Relaxed structures from a DFT study of a Si dangling bond (backed by three O) near the interface of SiO2 on the polar faces of 4H-SiC

They can include metastable forms and reference structures, such as a clean host or a free molecule. Learned potentials proposed many of the starting structures, and made any amorphous part.

A reaction's end (C91ClH9O64Si120), relaxed in r2SCAN:
285
Lattice="11.0972 0 0 -0.4268 11.089 0 -0.8096 0.6209 25.9901" pbc="T T T"
C 4.051 4.633 0.511
C 4.923 1.633 0.643
C 3.154 7.624 0.628
C 7.947 1.04 0.735
C 0.953 5.301 0.721
C 6.15 6.859 0.707
C 8.265 9.024 0.701
C 2.306 10.56 0.749
C 10.838 0.113 0.756
C 1.875 2.383 0.752
C 9.999 3.051 0.779
C 7.021 3.889 0.776
C 9.165 6.065 0.83
C 0.17 8.288 0.797
C 5.291 9.814 0.776
Si 3.616 2.896 1.231
Si 2.738 5.852 1.165
Si 6.584 2.174 1.346
Si 5.728 5.128 1.297
Si 4.864 8.084 1.329
Si 1.882 8.819 1.339
Si 7.021 10.32 1.265
Si 1.448 0.662 1.371
Si 0.592 3.578 1.375
Si 8.724 4.315 1.395
Si -0.239 6.586 1.433
Si 7.842 7.322 1.361
Si 9.972 9.5 1.371
Si 4.022 11.042 1.355
Si 9.621 1.365 1.489
C 2.74 5.843 3.12
C 6.585 2.152 3.233
C 3.611 2.898 3.158
C 5.72 5.112 3.195
C 7.866 7.321 3.239
C 4.868 8.073 3.213
C 1.895 8.807 3.227
C 7.024 10.312 3.186
C 4.025 11.036 3.235
C 1.459 0.669 3.252
C 9.593 1.388 3.324
C 0.609 3.61 3.255
C 8.726 4.355 3.265
C -0.231 6.573 3.286
C 9.992 9.522 3.253
Si 5.301 3.387 3.84
Si 2.332 4.126 3.816
Si 4.439 6.342 3.819
Si 1.488 7.073 3.847
Si 6.582 8.573 3.835
Si 6.162 0.429 3.856
Si 3.176 1.179 3.851
Si 0.202 1.896 3.914
Si 8.29 2.632 3.888
Si 10.437 4.844 3.888
Si 7.43 5.595 3.855
Si 9.574 7.807 3.887
Si 3.597 9.308 3.86
Si 0.61 10.028 3.875
Si 8.718 10.752 3.893
C 6.164 0.419 5.749
C 5.307 3.383 5.74
C 2.337 4.128 5.728
C 7.437 5.598 5.745
C 4.448 6.345 5.724
C 1.488 7.076 5.743
C 6.584 8.568 5.734
C 3.178 1.175 5.754
C 0.196 1.9 5.789
C 8.292 2.633 5.768
C 10.438 4.852 5.766
C 9.58 7.81 5.768
C 3.601 9.306 5.754
C 0.616 10.033 5.77
C 8.719 10.757 5.774
Si 1.477 0.672 6.399
Si 9.575 1.398 6.383
Si 6.581 2.14 6.375
Si 3.607 2.896 6.382
Si 0.635 3.631 6.378
Si 8.724 4.363 6.371
Si 5.724 5.114 6.358
Si 2.757 5.847 6.378
Si -0.221 6.581 6.369
Si 7.86 7.331 6.361
Si 4.879 8.07 6.368
Si 1.902 8.801 6.386
Si 10.006 9.535 6.396
Si 7.01 10.281 6.392
Si 4.032 11.029 6.386
C 8.73 4.363 8.247
C 5.724 5.117 8.241
C -0.213 6.588 8.245
C 7.861 7.338 8.236
C 1.477 0.676 8.289
C 9.576 1.397 8.256
C 6.58 2.133 8.257
C 3.611 2.892 8.281
C 0.643 3.634 8.257
C 2.757 5.848 8.277
C 4.884 8.07 8.263
C 1.905 8.803 8.276
C 10.01 9.541 8.281
C 7.013 10.286 8.283
C 4.032 11.027 8.283
Si 6.992 3.865 8.835
Si 9.162 6.12 8.828
Si 7.874 0.923 8.914
Si 4.881 1.659 8.936
Si 1.908 2.407 8.924
Si 10.039 3.112 8.851
Si 4.032 4.615 8.916
Si 1.052 5.352 8.911
Si 6.163 6.838 8.887
Si 3.187 7.572 8.916
Si 0.197 8.307 8.902
Si 8.296 9.053 8.903
Si 5.308 9.79 8.919
Si 2.329 10.529 8.914
Si -0.665 11.273 8.908
C 10.053 3.103 10.713
C 6.988 3.857 10.685
C 9.165 6.128 10.676
C 7.881 0.929 10.823
C 1.908 2.417 10.831
C 4.039 4.618 10.823
C 1.054 5.35 10.821
C 6.168 6.838 10.783
C 3.194 7.575 10.822
C 0.195 8.303 10.793
C 8.297 9.053 10.798
C 5.311 9.792 10.823
C 2.327 10.531 10.802
C -0.666 11.283 10.8
C 4.881 1.659 10.864
Si 8.735 4.363 11.106
Si 1.474 0.683 11.413
Si 6.609 2.173 11.445
Si 5.774 5.101 11.388
Si -0.254 6.569 11.402
Si 7.884 7.307 11.39
Si 1.898 8.807 11.424
Si 10.016 9.551 11.4
Si 7.022 10.287 11.443
Si 9.589 1.434 11.455
Si 3.602 2.91 11.501
Si 0.606 3.63 11.462
Si 2.766 5.852 11.459
Si 4.904 8.069 11.464
Si 4.022 11.007 11.475
C 8.745 4.348 12.83
C 1.481 0.687 13.271
C 5.82 5.089 13.267
C -0.278 6.542 13.305
C 7.906 7.279 13.285
C 1.883 8.805 13.3
C 10.021 9.568 13.269
C 7.024 10.289 13.333
C 9.588 1.462 13.436
C 6.626 2.186 13.37
C 0.57 3.635 13.419
C 2.788 5.868 13.367
C 4.925 8.065 13.406
C 4.022 10.99 13.394
C 3.587 2.931 13.464
Si 7.64 5.447 13.802
Si 9.602 7.823 13.849
Si 8.358 2.888 13.885
Si 10.199 4.802 13.861
Si 4.561 6.308 13.922
Si 1.427 7.082 13.909
Si 0.623 10.054 13.893
Si 8.733 10.787 13.936
Si 6.17 0.443 13.953
Si 3.17 1.157 13.964
Si 0.23 1.883 14.001
Si 5.355 3.418 13.954
Si 6.67 8.534 13.969
Si 3.565 9.228 14.032
Si 2.252 4.207 14.057
C 8.72 4.416 15.155
H 1.272 7.157 15.358
O 4.816 6.176 15.549
O 9.551 7.956 15.478
O 0.682 10.223 15.54
O 6.029 0.491 15.564
O 2.969 1.042 15.598
O 5.536 3.621 15.584
O 7.005 8.562 15.601
O 8.74 10.53 15.569
O 0.436 1.669 15.664
O 1.998 4.503 15.675
O 3.349 8.965 15.654
Si 8.502 9.017 16.137
Si 1.544 0.557 16.225
H 8.697 4.455 16.24
Si 5.215 4.916 16.501
Si 6.266 0.74 17.125
H 10.399 1.708 17.102
Si 2.441 5.148 17.109
O 2.518 6.764 17.103
Si 3.115 8.276 17.117
O 7.445 1.831 17.287
O 3.914 4.548 17.38
O 6.323 5.296 17.609
O 8.817 8.948 17.697
O 6.269 10.38 17.723
O 1.669 0.428 17.826
O 4.916 1.306 17.841
O 4.564 8.285 17.818
O 9.999 1.468 17.95
O 2.08 9.094 18.064
Si 8.606 2.136 18.373
O 1.543 4.631 18.354
O 8.778 3.753 18.51
Si 5.69 9.134 18.586
O 9 6.46 18.68
Si 8.447 7.97 18.922
Si 1.515 10.341 18.934
O 6.833 8.076 19.028
Si 4.592 2.21 19.159
Si 5.963 4.991 19.19
O 3.043 2.657 19.251
O 5.613 3.428 19.273
Si 8.76 5.058 19.471
Si 1.911 3.722 19.663
O 4.755 5.908 19.72
O 0.119 10.041 19.683
O 8.13 1.426 19.753
O 5.075 9.811 19.895
O 7.276 5.211 20.107
O 2.591 10.68 20.113
O 0.556 2.98 20.17
O 9.121 8.545 20.258
O 4.925 1.291 20.436
H 2.964 7.461 20.433
H 4.914 6.4 20.532
O 9.836 4.84 20.646
Si 4.119 10.831 20.673
Si -0.975 9.679 20.816
O 2.408 4.634 20.934
Si 8.656 1.132 21.251
Si -0.5 3.55 21.278
O 9.233 10.947 21.284
Cl 3.497 7.882 21.524
O 9.528 2.429 21.687
O 0.91 6.595 21.788
O -0.212 9.02 22.086
O 7.358 0.922 22.212
Si 1.595 5.189 22.228
O 4.55 10.649 22.228
O 0.39 4.116 22.528
Si 0.151 7.619 22.781
Si 5.631 11.525 23.074
O 9.889 6.84 23.238
O 2.467 5.474 23.561
O 5.216 1.571 23.826
O 1.135 7.885 24.05
O 8.795 4.464 24.097
O 4.119 3.706 24.23
O 9.735 2.035 24.308
O 5.04 6.009 24.3
O 3.936 8.223 24.315
O 6.66 8.252 24.275
O 2.347 10.109 24.319
O 8.707 10.369 24.333
O 6.165 10.667 24.323
O -0.015 11.263 24.322
O 2.621 1.585 24.361
Si 9.54 5.883 24.484
Si 3.657 5.171 24.621
Si 4.074 2.206 24.747
Si 5.311 7.519 24.836
Si 2.417 8.561 24.771
Si 7.311 9.669 24.839
Si 1.485 11.326 24.895
Si 9.617 11.633 24.881
Si 8.774 3.125 25.042
O 7.422 2.146 25.327
O -0.135 5.671 25.282
O 8.492 6.754 25.37
H 0.986 3.016 25.646
H 6.244 4.5 25.671
H -0.659 8.863 25.691
H 4.45 10.444 25.674

A reaction's end (C91ClH9O64Si120), relaxed in HSE06:
285
Lattice="11.0972 0 0 -0.4268 11.089 0 -0.8096 0.6209 25.9901" pbc="T T T"
C 4.057 4.635 0.519
C 3.166 7.624 0.642
C 7.963 1.051 0.745
C 4.936 1.635 0.659
C 0.966 5.302 0.733
C 6.15 6.867 0.714
C 8.275 9.031 0.719
C 10.851 0.115 0.781
C 1.886 2.383 0.773
C 10.014 3.053 0.803
C 7.03 3.894 0.79
C 9.181 6.071 0.812
C 0.183 8.292 0.817
C 5.304 9.819 0.791
C 2.317 10.565 0.776
Si 3.627 2.896 1.245
Si 2.748 5.85 1.185
Si 5.733 5.13 1.306
Si 4.873 8.091 1.346
Si 7.034 10.33 1.28
Si 1.458 0.664 1.396
Si 6.596 2.178 1.365
Si 0.605 3.58 1.397
Si 8.736 4.322 1.4
Si -0.228 6.587 1.446
Si 7.853 7.324 1.36
Si 1.893 8.823 1.357
Si 9.982 9.502 1.391
Si 4.035 11.046 1.373
Si 9.633 1.367 1.51
C 2.748 5.844 3.132
C 6.593 2.154 3.246
C 3.62 2.899 3.17
C 5.725 5.114 3.202
C 7.873 7.32 3.24
C 4.875 8.074 3.225
C 1.904 8.807 3.241
C 7.033 10.315 3.197
C 4.034 11.038 3.25
C 1.467 0.67 3.271
C 9.601 1.389 3.342
C 0.618 3.61 3.272
C 8.734 4.359 3.27
C -0.224 6.573 3.297
C 9.999 9.523 3.269
Si 5.308 3.389 3.849
Si 2.34 4.126 3.828
Si 4.446 6.343 3.829
Si 6.59 8.574 3.84
Si 6.17 0.43 3.868
Si 3.184 1.18 3.863
Si 0.209 1.897 3.928
Si 8.297 2.635 3.896
Si 10.443 4.845 3.897
Si 7.436 5.596 3.859
Si 1.495 7.073 3.857
Si 9.579 7.805 3.894
Si 3.605 9.309 3.872
Si 0.617 10.027 3.888
Si 8.724 10.752 3.905
C 5.311 3.382 5.746
C 2.343 4.126 5.735
C 7.44 5.597 5.748
C 4.452 6.345 5.729
C 1.493 7.074 5.749
C 6.588 8.567 5.737
C 6.168 0.418 5.756
C 3.183 1.174 5.762
C 0.2 1.898 5.799
C 8.295 2.633 5.773
C 10.441 4.85 5.772
C 9.583 7.808 5.772
C 3.606 9.305 5.762
C 0.62 10.03 5.778
C 8.722 10.755 5.782
Si 1.481 0.669 6.405
Si 9.577 1.396 6.386
Si 6.584 2.139 6.379
Si 3.612 2.894 6.389
Si 0.639 3.63 6.382
Si 8.726 4.362 6.374
Si 5.727 5.112 6.362
Si 2.762 5.845 6.384
Si -0.217 6.579 6.371
Si 7.862 7.329 6.363
Si 4.883 8.068 6.372
Si 1.907 8.798 6.391
Si 10.008 9.532 6.4
Si 7.013 10.279 6.397
Si 4.036 11.027 6.392
C 8.729 4.36 8.248
C 5.724 5.114 8.242
C -0.212 6.583 8.243
C 7.859 7.335 8.236
C 1.478 0.672 8.29
C 9.574 1.393 8.255
C 6.579 2.128 8.258
C 3.613 2.888 8.284
C 0.644 3.631 8.256
C 2.759 5.843 8.278
C 4.885 8.066 8.264
C 1.907 8.798 8.278
C 10.009 9.537 8.28
C 7.011 10.282 8.285
C 4.034 11.023 8.286
Si 10.039 3.108 8.846
Si 6.989 3.86 8.834
Si 9.161 6.118 8.822
Si 7.872 0.92 8.914
Si 4.881 1.654 8.94
Si 1.909 2.404 8.922
Si 4.033 4.61 8.918
Si 1.053 5.349 8.909
Si 6.162 6.833 8.888
Si 3.188 7.566 8.916
Si 0.196 8.302 8.897
Si 8.293 9.048 8.901
Si 5.307 9.785 8.922
Si 2.331 10.524 8.912
Si -0.666 11.269 8.903
C 10.051 3.096 10.703
C 6.98 3.849 10.682
C 9.161 6.123 10.667
C 7.874 0.924 10.82
C 1.907 2.413 10.824
C 4.037 4.611 10.822
C 1.053 5.345 10.815
C 6.164 6.83 10.782
C 3.193 7.567 10.819
C 0.191 8.296 10.782
C 8.29 9.047 10.792
C 5.306 9.783 10.824
C 2.326 10.525 10.796
C -0.671 11.277 10.79
C 4.877 1.652 10.865
Si 8.73 4.356 11.085
Si 1.47 0.678 11.396
Si 9.584 1.427 11.445
Si 6.603 2.166 11.447
Si 5.77 5.093 11.389
Si -0.258 6.562 11.39
Si 7.88 7.3 11.383
Si 1.894 8.799 11.408
Si 10.01 9.544 11.383
Si 7.016 10.282 11.439
Si 3.599 2.904 11.499
Si 0.602 3.624 11.45
Si 2.765 5.844 11.457
Si 4.901 8.059 11.466
Si 4.019 10.999 11.476
C 8.737 4.34 12.807
C 1.473 0.68 13.249
C 10.011 9.559 13.246
C 5.817 5.08 13.269
C -0.284 6.531 13.288
C 7.9 7.268 13.275
C 1.873 8.794 13.276
C 7.015 10.283 13.328
C 9.578 1.454 13.413
C 6.619 2.178 13.374
C 0.561 3.629 13.397
C 2.785 5.859 13.364
C 4.92 8.052 13.408
C 4.016 10.979 13.396
C 3.579 2.924 13.46
Si 10.192 4.793 13.835
Si 7.638 5.436 13.786
Si 9.597 7.814 13.83
Si 8.354 2.882 13.864
Si 4.559 6.294 13.935
Si 1.419 7.073 13.891
Si 0.613 10.045 13.859
Si 8.728 10.776 13.917
Si 6.162 0.435 13.967
Si 3.157 1.148 13.951
Si 0.218 1.876 13.969
Si 5.349 3.412 13.959
Si 2.239 4.197 14.044
Si 6.667 8.527 13.959
Si 3.549 9.213 14.019
C 8.72 4.406 15.123
H 1.257 7.149 15.338
O 9.551 7.945 15.456
O 0.656 10.214 15.498
O 8.743 10.516 15.546
O 6.032 0.482 15.58
O 2.94 1.029 15.579
O 0.41 1.663 15.625
O 5.519 3.614 15.591
O 4.811 6.142 15.565
O 7.01 8.559 15.586
O 3.297 8.925 15.624
O 1.964 4.485 15.658
Si 8.507 9.007 16.114
Si 1.506 0.546 16.181
H 8.708 4.442 16.208
Si 5.167 4.881 16.532
H 10.385 1.706 17.061
Si 2.386 5.115 17.103
O 2.463 6.731 17.093
Si 3.057 8.247 17.091
Si 6.226 0.752 17.15
O 7.431 1.813 17.317
O 3.855 4.521 17.389
O 6.23 5.215 17.707
O 8.813 8.939 17.673
O 4.896 1.386 17.831
O 4.517 8.267 17.757
O 6.158 10.401 17.801
O 1.161 11.496 17.774
O 9.996 1.473 17.913
O 2.013 9.072 18.012
O 1.501 4.571 18.346
Si 8.617 2.141 18.361
O 8.795 3.761 18.46
Si 5.609 9.097 18.594
O 8.955 6.465 18.688
Si 8.406 7.98 18.902
Si 1.441 10.323 18.874
O 6.8 8.066 18.952
Si 4.525 2.11 19.241
O 2.978 2.575 19.282
Si 5.931 4.913 19.294
Si 8.759 5.045 19.446
O 5.457 3.404 19.478
O 0.054 10.001 19.633
Si 1.867 3.663 19.658
O 8.176 1.474 19.768
O 4.955 9.611 19.949
O 2.513 10.715 20.005
O 7.292 5.109 20.124
Cl 4.631 6.212 20.143
O 0.513 2.949 20.192
O 9.036 8.577 20.25
O 4.868 1.091 20.422
O 9.847 4.848 20.612
Si 10.082 9.677 20.794
Si 3.986 10.619 20.75
O 2.372 4.579 20.919
H 2.815 8.188 21.059
Si 8.677 1.163 21.265
Si -0.511 3.574 21.29
O 9.245 10.97 21.288
O 3.069 8.919 21.629
O 9.529 2.461 21.735
O 1.062 6.673 21.781
O -0.248 8.995 22.051
O 7.381 0.958 22.221
Si 1.623 5.202 22.208
H 3.663 8.577 22.31
O 4.614 10.635 22.273
O 0.376 4.19 22.519
Si 0.191 7.63 22.764
Si 5.663 11.55 23.079
O 9.972 6.783 23.22
O 2.514 5.478 23.532
O 5.235 1.586 23.836
O 8.823 4.464 24.132
O 1.133 7.923 24.056
O 9.749 2.03 24.341
O 4.129 3.706 24.251
O 5.059 6.009 24.325
O 3.918 8.187 24.266
O 6.652 8.276 24.299
O 6.208 10.71 24.342
O 2.639 1.586 24.384
O 2.379 10.12 24.37
O 8.735 10.361 24.366
O 0.006 11.266 24.352
Si 9.584 5.878 24.493
Si 3.673 5.172 24.627
Si 4.093 2.206 24.762
Si 5.31 7.524 24.844
Si 2.419 8.567 24.792
Si 7.324 9.687 24.858
Si 1.502 11.334 24.926
Si 9.636 11.63 24.909
Si 8.793 3.123 25.071
O -0.106 5.673 25.313
O 7.439 2.157 25.363
O 8.545 6.771 25.369
H 0.994 3.01 25.669
H 6.249 4.499 25.686
H -0.649 8.87 25.713
H 4.465 10.453 25.689

A reaction's end (C91ClH9O64Si120), relaxed in HSE06:
285
Lattice="11.0972 0 0 -0.4268 11.089 0 -0.8096 0.6209 25.9901" pbc="T T T"
C 4.046 4.632 0.532
C 3.161 7.621 0.643
C 7.958 1.042 0.742
C 4.922 1.626 0.672
C 0.969 5.299 0.747
C 6.146 6.854 0.718
C 8.265 9.023 0.71
C 10.843 0.106 0.779
C 1.879 2.376 0.777
C 10.01 3.043 0.806
C 7.024 3.883 0.793
C 9.181 6.061 0.816
C 0.176 8.283 0.819
C 5.299 9.812 0.792
C 2.309 10.554 0.778
Si 2.744 5.852 1.199
Si 3.617 2.889 1.255
Si 5.728 5.121 1.311
Si 4.868 8.083 1.346
Si 7.029 10.322 1.28
Si 1.451 0.656 1.395
Si 6.589 2.167 1.364
Si 0.601 3.575 1.4
Si 8.733 4.312 1.4
Si 7.849 7.314 1.359
Si 1.887 8.814 1.36
Si 9.974 9.493 1.388
Si 4.026 11.035 1.378
Si 9.627 1.358 1.511
Si -0.232 6.58 1.453
C 2.746 5.841 3.141
C 6.589 2.146 3.246
C 3.614 2.894 3.175
C 5.722 5.107 3.206
C 7.87 7.314 3.239
C 4.872 8.069 3.225
C 1.899 8.801 3.243
C 7.029 10.309 3.197
C 1.462 0.664 3.271
C 9.597 1.383 3.343
C 0.614 3.606 3.275
C 8.73 4.353 3.27
C -0.227 6.568 3.302
C 9.993 9.517 3.267
C 4.029 11.03 3.253
Si 2.336 4.122 3.832
Si 4.444 6.338 3.833
Si 6.587 8.568 3.839
Si 6.166 0.424 3.868
Si 3.179 1.174 3.865
Si 0.205 1.892 3.928
Si 8.293 2.629 3.896
Si 5.304 3.382 3.851
Si 10.44 4.84 3.899
Si 7.433 5.59 3.859
Si 1.491 7.069 3.862
Si 9.575 7.8 3.894
Si 3.601 9.303 3.874
Si 0.612 10.022 3.887
Si 8.72 10.746 3.905
C 5.308 3.378 5.747
C 2.34 4.123 5.738
C 7.438 5.593 5.747
C 4.449 6.341 5.731
C 6.586 8.563 5.736
C 6.166 0.414 5.756
C 3.18 1.17 5.763
C 0.197 1.895 5.798
C 8.292 2.63 5.773
C 10.438 4.847 5.773
C 1.49 7.071 5.752
C 9.58 7.805 5.773
C 3.603 9.301 5.763
C 0.617 10.027 5.777
C 8.719 10.752 5.781
Si 1.478 0.666 6.405
Si 9.575 1.393 6.386
Si 6.581 2.135 6.378
Si 3.609 2.89 6.388
Si 0.636 3.627 6.382
Si 8.723 4.359 6.373
Si 5.725 5.109 6.361
Si 2.759 5.842 6.385
Si -0.22 6.576 6.372
Si 7.86 7.326 6.362
Si 4.881 8.065 6.371
Si 1.903 8.796 6.391
Si 10.006 9.529 6.4
Si 7.011 10.275 6.396
Si 4.033 11.024 6.391
C 8.728 4.358 8.247
C 5.723 5.113 8.24
C -0.215 6.582 8.244
C 7.858 7.334 8.233
C 1.476 0.671 8.29
C 9.574 1.391 8.254
C 6.577 2.126 8.256
C 3.61 2.886 8.283
C 0.642 3.629 8.256
C 2.756 5.843 8.278
C 4.883 8.065 8.262
C 1.904 8.798 8.278
C 10.008 9.536 8.28
C 7.011 10.28 8.283
C 4.032 11.022 8.284
Si 10.038 3.106 8.845
Si 6.989 3.859 8.83
Si 9.16 6.117 8.821
Si 7.872 0.919 8.911
Si 4.879 1.653 8.937
Si 1.907 2.402 8.922
Si 4.031 4.609 8.914
Si 1.05 5.347 8.908
Si 6.161 6.833 8.884
Si 3.186 7.567 8.913
Si 0.195 8.302 8.898
Si 8.293 9.047 8.899
Si 5.305 9.785 8.918
Si 2.329 10.524 8.913
Si -0.667 11.267 8.904
C 10.051 3.096 10.702
C 6.981 3.85 10.676
C 9.16 6.124 10.666
C 7.877 0.925 10.816
C 1.905 2.413 10.824
C 4.035 4.612 10.816
C 1.049 5.344 10.813
C 6.164 6.834 10.776
C 3.191 7.57 10.815
C 0.192 8.297 10.784
C 8.293 9.047 10.789
C 5.307 9.787 10.817
C 2.325 10.527 10.798
C -0.67 11.277 10.792
C 4.877 1.653 10.861
Si 8.73 4.357 11.082
Si 1.47 0.678 11.401
Si 9.585 1.429 11.445
Si 6.604 2.167 11.439
Si 5.77 5.096 11.377
Si 2.761 5.846 11.446
Si -0.26 6.563 11.391
Si 7.88 7.302 11.38
Si 1.894 8.801 11.411
Si 10.012 9.545 11.386
Si 7.018 10.282 11.43
Si 3.598 2.905 11.494
Si 0.601 3.624 11.452
Si 4.9 8.064 11.456
Si 4.02 11.001 11.472
C 8.738 4.342 12.804
C 1.474 0.681 13.256
C 5.816 5.085 13.252
C 2.78 5.862 13.346
C -0.286 6.534 13.29
C 7.899 7.272 13.274
C 1.875 8.799 13.282
C 10.015 9.561 13.252
C 7.019 10.283 13.314
C 9.582 1.458 13.416
C 6.621 2.18 13.364
C 0.561 3.629 13.402
C 4.919 8.06 13.393
C 4.019 10.984 13.392
C 3.579 2.927 13.453
Si 10.191 4.795 13.836
Si 7.636 5.439 13.779
Si 9.595 7.818 13.834
Si 6.17 0.434 13.949
Si 8.354 2.885 13.861
Si 5.349 3.417 13.94
Si 4.551 6.301 13.902
Si 1.42 7.075 13.888
Si 0.616 10.049 13.873
Si 8.729 10.782 13.909
Si 3.16 1.151 13.95
Si 0.223 1.876 13.984
Si 2.241 4.204 14.039
Si 6.664 8.531 13.95
Si 3.553 9.219 14.019
C 8.715 4.409 15.119
H 1.267 7.146 15.336
O 4.782 6.161 15.526
O 9.541 7.954 15.462
O 0.669 10.216 15.517
O 8.739 10.53 15.539
O 6.074 0.453 15.564
O 2.953 1.03 15.579
O 0.427 1.658 15.644
O 5.528 3.627 15.564
O 6.999 8.576 15.579
O 3.317 8.944 15.632
O 1.973 4.503 15.651
Si 8.496 9.022 16.105
Si 1.531 0.545 16.205
H 8.696 4.447 16.203
Si 5.18 4.911 16.484
Si 6.234 0.778 17.122
H 10.404 1.739 17.088
Si 2.41 5.138 17.09
O 2.476 6.753 17.082
Si 3.09 8.254 17.097
O 7.456 1.811 17.302
O 3.879 4.535 17.357
O 6.267 5.305 17.598
O 4.889 1.467 17.717
O 4.561 8.248 17.748
O 8.775 8.988 17.67
O 1.231 11.496 17.805
O 10.013 1.518 17.943
O 6.112 10.447 17.85
O 2.088 9.096 18.05
O 1.528 4.6 18.335
Si 8.618 2.172 18.364
O 8.767 3.796 18.445
O 9.034 6.517 18.635
Si 5.614 9.104 18.599
Si 8.428 8.003 18.895
Si 1.496 10.325 18.921
O 6.811 8.091 19.002
Si 4.581 2.238 19.114
Si 5.92 5.049 19.193
O 3.026 2.631 19.286
O 5.537 3.497 19.327
Si 8.762 5.104 19.399
Si 1.905 3.722 19.66
O 0.096 10.031 19.66
O 8.167 1.506 19.771
O 4.74 5.972 19.785
O 7.284 5.314 20.001
O 4.905 9.562 19.968
O 2.549 10.67 20.123
O 0.55 3 20.184
H 5.012 6.777 20.224
O 9.071 8.596 20.238
O 5.003 1.178 20.251
O 9.816 4.856 20.59
Si 4.094 10.782 20.635
Si -0.997 9.7 20.8
O 2.42 4.647 20.906
Si 8.671 1.177 21.265
Si -0.507 3.601 21.268
O 9.239 10.984 21.277
O 9.551 2.464 21.722
O 1.057 6.709 21.772
O -0.245 9.026 22.068
O 7.353 0.928 22.2
Si 1.637 5.249 22.185
O 4.53 10.693 22.192
Cl 6.447 3.93 22.418
O 0.387 4.231 22.485
Si 0.195 7.65 22.763
H 6.016 4.914 23.128
Si 5.623 11.528 23.064
O 9.979 6.803 23.23
O 2.504 5.498 23.535
O 5.187 1.511 23.888
O 1.14 7.941 24.05
O 8.889 4.464 24.151
O 9.751 2.016 24.335
O 4.07 3.69 24.279
O 5.046 5.983 24.33
O 3.923 8.174 24.289
O 6.664 8.226 24.307
O 6.168 10.629 24.279
O 2.595 1.585 24.398
O 2.391 10.122 24.363
O 8.709 10.359 24.359
O -0.009 11.225 24.358
Si 9.618 5.886 24.502
Si 3.632 5.165 24.645
Si 4.054 2.187 24.782
Si 5.301 7.512 24.85
Si 2.432 8.567 24.786
Si 7.31 9.66 24.845
Si 1.488 11.315 24.928
Si 9.624 11.615 24.907
Si 8.802 3.115 25.068
O -0.073 5.691 25.321
O 7.446 2.139 25.358
O 8.565 6.765 25.377
H 0.991 3.005 25.673
H 6.244 4.481 25.69
H -0.651 8.857 25.715
H 4.458 10.448 25.69
